Relaxed structures: amorphous Ta23Nb5Te72 oxide

A learned potential made each cell by melting and quenching, and DFT then relaxed it at 0 K.

A cell of the glass, with its volume free (NbO66Ta7Te23), relaxed in r2SCAN+rVV10:
97
Lattice="11.3374 0 0 0 11.3374 0 0 0 11.3374" pbc="T T T"
O 10.244 10.047 0.039
O 10.34 6 0.135
Te 11.255 2.397 0.345
Ta 2.405 7.527 0.317
Te 7.855 11.233 0.667
O 0.96 3.999 0.78
O 4.181 6.624 0.997
Te 6.003 7.214 1.038
O 6.854 5.539 1.076
O 2.655 9.223 1.297
O 6.067 0.275 1.445
Ta 4.636 1.797 1.501
O 6.219 2.963 1.477
O 9.77 7.956 1.52
O 3.214 0.445 1.597
O 1.455 6.494 1.597
O 8.963 0.913 1.816
O 10.089 3.48 1.858
Te 11.27 5.183 1.92
O 7.831 9.742 1.867
Te 1.672 10.738 1.996
O 0.379 1.661 2.297
O 3.457 3.147 2.3
Te 9.716 9.379 2.784
O 6.21 7.46 2.851
O 0.354 8.898 3.09
Ta 9.871 1.987 3.318
O 1.312 4.522 3.333
O 5.051 1.419 3.494
O 2.863 7.996 3.603
Te 2.187 2.923 3.699
O 4.682 10.013 3.684
O 2.138 10.824 3.808
Te 6.099 11.227 3.796
O 7.922 2.008 3.911
O 6.896 4.671 4.013
Te 8.085 6.398 3.976
Te 1.177 7.46 4.221
O 9.032 8.311 4.173
O 10.2 3.443 4.441
O 10.482 0.777 4.617
Te 4.907 6.64 4.924
Ta 3.205 9.577 4.945
O 3.405 3.722 5.027
Te 6.869 3.107 5.052
O 9.309 5.791 5.294
O 6.831 6.987 5.315
O 2.492 6.263 5.453
O 1.493 8.772 5.598
O 5.907 0.335 5.689
O 4.493 8.293 5.761
O 0.935 3.823 5.95
Nb 10.239 4.282 6.241
O 8.223 3.5 6.256
O 3.434 10.823 6.311
Te 0.327 1.067 6.427
Te 2.59 4.711 6.486
O 4.788 5.528 6.473
O 11.3 5.942 6.795
O 10.44 2.36 6.981
O 10.819 11.009 7.385
Te 5.101 11.301 7.39
O 8.737 7.593 7.471
Te 10.628 7.598 7.515
O 6.914 0.753 7.896
O 4.247 1.544 7.924
O 9.521 4.609 8.021
Te 6.557 5.507 8.133
O 1.451 1.381 8.193
O 6.445 3.494 8.486
O 6.238 7.579 8.484
Te 7.858 2.115 8.721
Te 7.566 8.838 8.72
O 10.331 9.165 9.096
O 2.923 3.58 9.203
O 4.92 5.583 9.235
O 10.521 6.761 9.265
Ta 2.834 1.622 9.42
O 9.095 0.338 9.495
Te 10.792 10.971 9.482
O 7.715 5.606 9.672
O 3.393 11.051 9.658
Ta 9.654 4.964 9.889
O 6.114 9.951 9.93
O 10.903 3.587 10.031
O 2.414 6.074 10.26
O 3.71 8.424 10.334
O 8.304 8.192 10.36
O 7.075 1.876 10.474
Te 3.71 4.746 10.454
O 1.588 1.689 10.914
Ta 10.224 8.102 10.949
O 0.812 8.198 10.882
Te 4.472 10.038 10.865
O 4.257 2.015 11
O 8.604 3.799 11.146
Te 6.725 3.847 11.217

A cell of the glass, with its volume free (Nb2O71Ta8Te23), relaxed in r2SCAN+rVV10:
104
Lattice="11.7831 0 0 0 11.7831 0 0 0 11.7831" pbc="T T T"
O 2.332 6.475 0.135
O 0.067 8.181 0.413
O 4.782 0.933 0.588
O 4.595 4.574 0.737
Te 8.514 10.422 0.726
O 11.315 1.953 0.801
Te 0.131 0.158 0.901
O 9.577 0.202 0.975
O 9.866 4.155 1.072
O 2.018 0.646 1.17
O 1.939 3.922 1.184
Ta 9.39 2.373 1.384
Te 1.191 7.134 1.514
O 7.958 6.055 1.59
O 4.106 10.44 1.588
O 2.211 8.628 1.923
O 9.305 9.28 1.964
Ta 3.697 0.501 2.061
Te 9.718 5.939 2.255
O 4.744 7.749 2.286
O 7.25 11.286 2.257
O 7.705 2.949 2.354
O 11.682 11.565 2.716
Te 4.913 5.717 2.762
O 3.027 5.566 2.898
O 3.338 2.253 2.974
Nb 3.83 9.193 2.973
O 9.868 1.972 3.168
Ta 1.91 3.758 3.188
O 0.794 2.23 3.422
O 5.358 3.735 3.406
O 5.133 0.762 3.492
O 2.8 11.086 3.617
O 9.485 4.688 3.675
Te 7.46 4.154 3.798
O 9.204 7.263 3.761
O 0.367 7.757 3.999
O 5.357 9.91 4.017
Te 6.776 11.198 4.037
O 0.552 4.817 4.068
Te 9.732 9.05 4.075
Te 11.23 1.133 4.259
O 7.937 9.581 4.439
Te 4.432 2.457 4.645
O 5.026 6.166 4.617
O 3.003 8.572 4.648
O 2.955 3.731 4.815
O 7.513 3.011 5.276
Te 1.571 7.525 5.367
Te 2.559 11.212 5.524
O 0.795 11.682 5.539
O 9.084 0.354 5.697
O 3.179 1.198 5.658
O 11.197 2.675 5.665
Te 11.29 4.524 5.705
Te 6.178 7.46 5.685
O 9.96 8.555 6.012
O 7.19 5.928 6.17
O 0.993 9.026 6.43
O 1.015 4.687 6.833
O 4.762 7.186 6.924
O 7.307 8.202 7.247
Nb 9.075 0.199 7.441
Te 7.085 3.616 7.403
Te 5.802 0.407 7.451
O 11.551 6.911 7.456
Ta 11.137 8.904 7.519
O 7.372 1.697 7.603
O 8.781 4.207 7.605
Te 8.533 6.831 7.689
O 10.39 10.656 7.71
O 7.383 11.126 7.912
O 4.798 2.02 8.104
O 4.196 4.637 8.085
O 10.069 1.596 8.31
O 2.26 6.852 8.315
Ta 4.033 6.53 8.536
Te 3.183 3.095 8.628
O 4.749 11.155 8.648
Ta 0.625 5.658 8.664
O 11.202 4.144 8.776
O 9.655 8.18 8.793
O 7.441 6.37 9.214
O 4.647 8.287 9.307
O 0.157 9.072 9.323
O 0.838 1.833 9.622
O 6.91 3.53 9.582
Te 10.944 2.524 9.727
O 2.043 4.637 9.707
O 11.63 6.483 10.13
O 6.165 0.856 10.233
O 3.809 3.056 10.438
O 4.376 6.103 10.434
Ta 10.754 8.25 10.552
Te 4.576 11.591 10.599
Te 6.402 2.601 11.115
O 5.541 10.051 11.093
Te 7.667 6.102 11.196
Te 4.75 8.132 11.168
O 9.886 9.818 11.188
O 9.261 7.035 11.26
O 6.591 7.679 11.508
O 8.177 2.139 11.601
Ta 3.053 4.64 11.579

A cell of the glass, with its volume free (NbO66Ta7Te23), relaxed in r2SCAN+rVV10:
97
Lattice="11.3181 0 0 0 11.3181 0 0 0 11.3181" pbc="T T T"
O 4.35 10.109 0.133
Te 5.453 2.282 0.229
O 3.7 1.369 0.535
O 8.405 4.594 0.623
O 0.751 10.285 0.606
O 9.466 0.191 0.684
Te 4.456 7.624 0.679
O 6.518 0.63 0.813
Ta 7.697 10.445 0.794
Te 1.836 3.49 1.344
O 7.293 6.772 1.4
O 8.975 8.906 1.433
O 6.277 9.47 1.683
O 4.183 6.172 1.85
O 3.574 3.613 2.209
O 3.777 8.716 2.161
Te 4.674 10.492 2.29
O 0.919 4.73 2.382
Ta 8.02 5.295 2.409
O 6.339 4.437 2.492
O 2.674 11.118 2.504
O 9.604 6.669 2.682
Te 1.096 10.132 2.666
O 8.103 10.967 2.791
O 9.492 4.061 2.991
O 0.059 0.238 3.137
Ta 4.589 4.903 3.253
Te 9.471 8.451 3.279
Te 8.861 1.046 3.738
Te 10.946 4.737 4.038
O 7.697 8.323 4.024
O 4.785 9.802 4.229
O 0.176 2.939 4.329
O 3.005 5.233 4.313
O 5.404 6.604 4.284
O 7.841 5.592 4.396
O 7.191 1.563 4.534
Te 1.958 2.151 4.74
O 5.284 3.741 4.728
Te 3.585 8.444 4.819
O 2.09 9.53 4.778
O 10.533 7.625 5.059
O 9.405 11.05 5.062
Te 6.984 6.987 5.252
O 4.028 1.508 5.365
Ta 5.925 2.356 5.834
O 9.867 4.473 5.784
O 1.268 0.865 5.855
O 2.219 3.427 6.195
O 1.116 5.987 6.191
Te 2.805 5.285 6.27
O 9.921 1.967 6.416
O 4.721 8.679 6.529
Te 3.895 0.029 6.721
Te 10.343 0.172 6.674
O 5.723 0.577 6.817
O 7.467 2.873 6.938
Te 10.619 7.341 6.901
O 9.522 8.964 7.106
O 8.09 5.408 7.333
O 4.921 3.218 7.383
Ta 9.347 3.678 7.354
O 0.724 8.433 7.575
O 5.658 6.46 7.707
O 8.664 11.167 7.654
O 3.16 1.226 7.995
O 6.843 9.036 8.04
O 11.068 3.983 8.2
O 3.091 7.46 8.207
O 2.684 4.65 8.407
Te 5.029 8.259 8.412
O 4.148 10.232 8.648
Nb 3.64 3.008 8.746
Te 6.772 5.167 8.684
Te 7.468 1.183 8.795
Ta 8.535 9.373 8.784
O 9.244 1.979 8.946
O 9.189 7.65 9.232
Te 1.672 8.011 9.3
O 8.755 4.371 9.366
O 0.812 6.352 9.443
O 1.865 2.643 9.646
Ta 1.012 4.369 9.579
O 10.346 10.063 9.712
O 5.011 1.174 9.84
O 7.802 11.014 10.003
O 6.966 6.442 10.111
O 4.585 3.618 10.242
Te 3.494 0.028 10.32
O 7.114 2.507 10.324
O 7.654 8.872 10.74
Te 10.942 0.069 10.873
Te 9.168 3.215 10.867
O 10.957 3.978 10.913
Te 8.495 7.166 11.144
O 2.858 7.503 11.061
O 2.124 4.705 11.291

A cell of the glass, with its volume free (Nb2O71Ta8Te23), relaxed in r2SCAN+rVV10:
104
Lattice="11.5786 0 0 0 11.5786 0 0 0 11.5786" pbc="T T T"
Te 10.118 8.311 0.223
O 10.677 0.941 0.394
Te 3.726 11.57 0.393
O 10.653 10.081 0.477
O 9.52 3.555 0.742
O 1.594 0.496 0.807
O 5.503 7.779 0.766
O 6.641 0.493 0.869
O 5.817 3.161 0.937
O 8.053 8.381 1.039
O 3.066 4.717 1.122
Te 2.899 8.396 1.195
O 0.393 4.276 1.332
O 7.102 5.593 1.397
O 1.096 8.28 1.863
O 3.933 10.45 2.057
Nb 10.825 11.418 2.093
Te 6.679 2.047 2.182
Ta 10.217 4.148 2.424
Te 6.367 7.144 2.406
Te 1.857 3.958 2.504
O 9.052 0.038 2.686
O 5.185 1.019 2.805
O 9.461 5.8 2.867
O 4.965 5.943 2.923
O 11.211 1.523 2.993
O 10.144 9.501 2.99
O 6.957 10.122 2.961
O 0.684 10.624 3.129
O 2.037 5.72 3.21
O 9.245 3.036 3.546
O 4.917 8.675 3.54
Ta 5.215 10.752 3.502
O 6.015 3.29 3.746
Ta 0.44 8.783 3.728
O 0.125 4.012 3.762
Te 8.579 10.126 3.997
O 10.987 7.27 4.223
O 8.253 8.197 4.218
O 7.166 5.859 4.444
O 2.183 8.341 4.411
Ta 5.513 4.89 4.478
O 3.513 4.188 4.719
Ta 9.166 6.566 4.654
Te 10.835 2.24 4.765
O 3.956 10.548 4.941
O 6.403 0.049 4.981
O 1.134 1.53 5.081
Te 2.383 5.609 5.224
Ta 3.945 8.621 5.225
O 9.793 0.674 5.445
O 4.064 6.572 5.353
O 11.551 9.522 5.585
O 9.406 5 5.689
O 5.791 8.686 5.99
Te 6.835 1.505 6.069
Te 1.587 0.216 6.386
O 5.774 4.426 6.382
O 9.594 7.612 6.461
O 5.242 1.617 7.025
O 3.17 8.629 6.997
O 11.487 4.362 7.127
O 9.314 2.63 7.2
O 2.678 4.996 7.243
Te 10.902 8.748 7.194
O 7.697 0.408 7.351
O 0.048 0.687 7.381
O 2.518 1.51 7.405
O 7.027 6.592 7.361
Ta 9.703 0.603 7.491
Te 6.818 8.49 7.523
O 9.74 10.192 7.528
Te 9.628 4.449 7.607
Te 5.653 5.323 8.031
O 4.242 10.955 8.115
O 1.554 10.322 8.239
Te 1.47 4.182 8.409
Ta 4.081 1.349 8.558
Te 3.189 9.497 8.691
O 5.457 8.363 8.763
O 6.892 4.269 8.877
O 0.731 5.963 8.997
O 3.818 3.167 9.062
O 9.846 0.946 9.32
O 10.075 3.831 9.589
O 5.573 1.452 9.865
O 2.857 0.647 10.094
O 2.428 4.842 10.249
O 8.994 8.59 10.292
O 0.441 2.284 10.366
O 7.189 6.537 10.445
O 0.021 7.976 10.476
Te 6.864 0.305 10.599
Te 0.755 0.458 10.686
O 8.027 1.942 10.788
Nb 9.884 2.407 10.754
O 5.049 5.023 10.882
Te 0.933 6.292 10.885
O 5.145 10.666 10.946
Te 6.992 8.361 11.042
Te 3.687 3.705 11.181
O 2.537 7.317 11.178
Te 6.943 4.735 11.281
O 2.716 9.876 11.551

A cell of the glass, with its volume free (Nb2O66Ta6Te23), relaxed in r2SCAN+rVV10:
97
Lattice="11.48 0 0 0 11.48 0 0 0 11.48" pbc="T T T"
O 7.2 1.837 0.035
Te 8.148 7.643 0.098
Te 11.266 2.382 0.218
Te 11.351 5.941 0.181
O 6.13 8.212 0.202
O 2.344 10.748 0.186
Te 7.503 3.692 0.357
O 9.357 0.086 0.978
O 1.766 2.26 0.979
O 2.186 7.985 0.987
O 4.069 0.94 1.177
O 7.458 6.31 1.385
O 6.284 3.722 1.833
Te 4.18 4.337 1.857
O 11.112 5.482 1.953
O 9.615 8.778 1.97
O 4.294 9.803 1.983
O 2.292 5.075 2.147
O 8.737 3.233 2.186
Te 9.641 10.508 2.568
O 4.948 5.981 2.697
Te 2.937 8.338 2.747
Te 4.883 11.41 2.748
O 1.787 9.792 3.039
O 7.797 10.524 3.145
Te 6.771 6.322 3.192
Te 7.646 2.2 3.275
O 4.173 3.193 3.277
O 6.529 8.145 3.352
O 1.288 7.382 3.451
Te 1.043 5.521 3.562
Te 2.09 2.043 3.669
O 3.427 0.404 3.923
O 0.258 2.998 3.956
O 0.907 0.585 4.14
O 9.14 1.611 4.348
O 5.513 10.371 4.444
O 6.985 3.465 4.569
O 2.608 5.308 4.745
Ta 7.292 9.459 4.793
Ta 1.686 10.504 4.882
O 3.241 9.252 5.095
O 9.223 9.917 5.183
O 8.211 7.734 5.317
Te 10.436 2.792 5.363
Te 10.165 8.169 5.375
O 2.582 2.536 5.451
O 0.27 9.605 5.528
O 4.893 4.393 5.896
O 10.682 5.965 5.883
O 5.929 8.556 6.102
O 7.086 11.057 6.198
Te 5.997 2.909 6.255
Ta 2.909 4.277 6.31
O 10.997 1.406 6.387
Te 4.531 9.815 6.397
O 2.326 11.3 6.603
O 7.946 2.961 6.844
O 0.902 4.083 6.756
Te 8.502 0.076 7.327
O 2.662 5.942 7.346
O 10.446 8.166 7.272
Te 11.351 5.472 7.537
O 7.733 5.624 7.544
O 3.616 8.567 7.548
O 3.482 3.396 7.965
O 10.027 4.165 8.009
O 8.649 9.781 7.974
Te 1.473 0.608 8.133
O 6.019 3.553 8.173
Te 6.893 7.435 8.204
Te 8.091 4.039 8.451
O 5.282 6.549 8.523
O 0.725 10.351 8.552
Ta 3.283 7.092 8.702
Nb 10.455 9.477 8.785
O 7.605 0.766 8.88
O 6.05 9.159 9.029
O 2.922 0.401 9.312
O 1.591 7.436 9.427
Nb 4.483 3.965 9.522
O 9.901 11.112 9.706
O 3.49 5.465 9.931
O 7.614 6.81 9.927
O 10.355 8.374 10.143
O 3.641 8.617 10.288
O 0.799 1.423 10.407
O 9.652 2.172 10.595
O 3.825 2.596 10.554
Ta 8.514 0.53 10.7
O 6.035 4.255 10.667
Te 5.57 9.749 10.753
O 0.106 4.16 10.928
Te 1.869 9.05 10.887
O 7.361 10.489 11.047
Ta 2.755 1.124 11.294
O 9.511 6.028 11.346

A cell of the glass, with its volume free (Nb2O71Ta8Te23), relaxed in r2SCAN+rVV10:
104
Lattice="11.6119 0 0 0 11.6119 0 0 0 11.6119" pbc="T T T"
Ta 10.683 4.422 0.038
O 3.172 5.763 0.285
Ta 5.908 11.062 0.429
Te 1.283 6.63 0.535
O 0.869 9.892 0.462
O 7.909 10.804 0.542
Ta 2.949 3.761 0.594
O 1.098 4.675 0.856
O 10.897 6.274 1.013
O 10.879 2.686 1.058
O 9.186 4.564 1.248
Te 6.296 6.97 1.248
Te 9.562 1.362 1.381
O 4.495 3.459 1.729
O 8.137 7.133 1.654
O 5.585 0.555 1.936
Te 1.487 0.772 1.856
O 5.69 9.64 1.887
O 2.299 2.536 2.216
Te 7.192 3.802 2.275
O 5.948 5.586 2.442
O 1.549 6.925 2.499
Nb 9.61 6.04 2.556
O 8.521 2.252 2.672
O 2.791 11.457 2.717
O 0.152 1.016 3.228
Te 4.26 2.473 3.362
O 4.092 7.567 3.416
O 10.136 7.647 3.388
Te 2.184 8.505 3.361
O 8.189 4.933 3.482
O 10.88 4.89 3.497
Te 5.522 10.668 3.459
O 0.457 9.438 3.555
O 6.145 3.051 3.722
O 7.335 11.161 3.774
O 3.618 3.979 4.348
O 6.267 9.055 4.445
O 9.762 10.474 4.546
Te 10.679 8.837 4.804
Te 5.245 7.371 4.887
O 1.769 7.572 5.036
Te 11.51 1.213 5.193
O 0.709 2.936 5.346
O 8.676 8.485 5.342
O 1.704 0.585 5.403
Te 11.286 4.752 5.363
Ta 7.866 10.329 5.507
O 9.642 5.955 5.698
O 4.374 1.676 5.95
O 9.91 3.517 5.875
O 4.209 8.588 5.95
O 3.807 6.042 6.008
O 6.072 11.306 6.034
Te 8.148 4.781 6.108
Te 3.14 11.213 6.172
Te 3.768 4.17 6.316
Te 6.259 1.591 6.354
O 5.58 3.925 6.546
O 7.195 6.515 6.457
O 8.573 0.115 6.565
O 1.896 9.729 6.63
Te 2.477 7.861 6.836
O 7.172 9.213 7.128
O 11.34 0.515 7.275
Te 8.44 7.819 7.265
O 0.581 7.279 7.404
O 9.821 9.627 7.598
O 0.023 4.772 7.914
O 3.221 0.103 7.952
O 8.493 4.839 7.984
Nb 9.847 11.389 8.127
O 6.253 1.478 8.234
Te 11.385 2.968 8.399
O 1.728 2.596 8.517
O 9.117 1.629 8.716
O 2.993 5.714 8.784
O 5.78 5.54 8.907
Te 11.17 6.668 8.889
O 7.855 7.328 9.272
O 8.066 11.053 9.408
Te 2.829 1.444 9.567
Ta 7.6 5.445 9.646
O 2.44 9.212 9.555
Te 4.331 9.306 9.674
Ta 7.517 1.719 9.763
O 7.191 3.507 9.948
O 11.57 8.265 9.911
O 10.685 10.899 9.879
O 1.552 0.18 10.011
Ta 4.266 5.694 10.005
O 11.171 3.142 10.232
Ta 0.754 10.003 10.311
O 0.413 5.704 10.369
O 9.376 5.173 10.453
O 4.374 7.632 10.519
Te 8.306 9.673 10.647
O 4.128 3.858 10.687
O 6.1 0.869 10.829
O 6.428 9.354 10.801
O 4.212 10.482 11.17
O 2.204 2.296 11.272
O 6.556 5.8 11.372
O 8.592 1.821 11.46
